Relaxed point defects in EuIrGa3 (Pm-3m)

Each is one defect in a periodic cell, named by the atoms that it adds and removes. Nearby atoms may have rearranged, and its site needn't be the most stable one. Unless it was free, the lattice is the bulk crystal's, which may come from another functional.

One interstitial H atom (Eu12Ga36HIr12, net moment 27.2 μB), relaxed in r2SCAN with the lattice free:
61
Lattice="6.4751 6.4751 -6.4625 -6.4743 6.4722 -6.4645 -6.4722 6.4743 6.4645" pbc="T T T"
Ir -0.011 12.925 -9.715
Ga -1.362 11.574 -7.793
Ir 0.021 9.711 -6.49
Ir -3.225 12.957 -6.49
Eu -3.259 9.677 -6.348
Ga -5.255 7.681 -5.277
Ga -1.285 7.799 -5.161
Ga -5.138 11.651 -5.161
Ga 1.393 7.829 -5.127
Ga 5.059 7.874 -5.081
Ga -1.356 11.581 -5.102
Ga -5.108 14.33 -5.127
Ga -5.063 17.995 -5.081
H -4.188 8.748 -4.2
Ga -3.272 3.309 -3.293
Eu -3.26 6.618 -3.285
Ga -9.627 9.665 -3.293
Eu -6.318 9.676 -3.285
Eu 0.051 9.708 -3.254
Eu -3.228 12.987 -3.254
Eu 3.236 6.424 -3.245
Ir 0.02 6.467 -3.25
Ir -6.47 12.956 -3.25
Ga -9.745 16.138 -3.189
Eu -6.513 16.172 -3.245
Ga -3.073 9.863 -3.112
Ga -5.106 5.114 -1.415
Ga 1.364 5.082 -1.373
Ga -1.368 5.158 -1.396
Ga -7.822 7.83 -1.415
Ga 1.349 7.797 -1.36
Ga -1.35 7.852 -1.381
Ga -7.778 11.568 -1.396
Ga -5.084 11.586 -1.381
Ga -1.34 11.596 -1.37
Ga -7.854 14.3 -1.373
Ga -5.139 14.286 -1.36
Ga -5.145 7.791 -1.308
Ga -11.607 11.627 -1.336
Eu -3.239 3.241 -0.065
Eu -9.695 9.697 -0.065
Ir -0.012 3.236 -0.041
Ir -3.225 6.465 -0.011
Ir -6.471 9.712 -0.011
Eu -3.23 9.707 0.01
Ir 0.011 9.716 -0.02
Ir -9.7 12.924 -0.041
Ir -3.22 12.947 -0.02
Ga -5.131 5.135 1.297
Ga -1.342 5.082 1.334
Ga -7.801 7.805 1.297
Ga -1.333 7.797 1.317
Ga -7.854 11.594 1.334
Ga -5.139 11.603 1.317
Ga -1.309 11.627 1.31
Ga -5.101 7.835 1.368
Eu -3.22 6.423 3.2
Ir -6.465 6.471 3.217
Eu -6.513 9.716 3.2
Ga -5.062 7.874 5.017
Ga -7.781 7.803 5.129
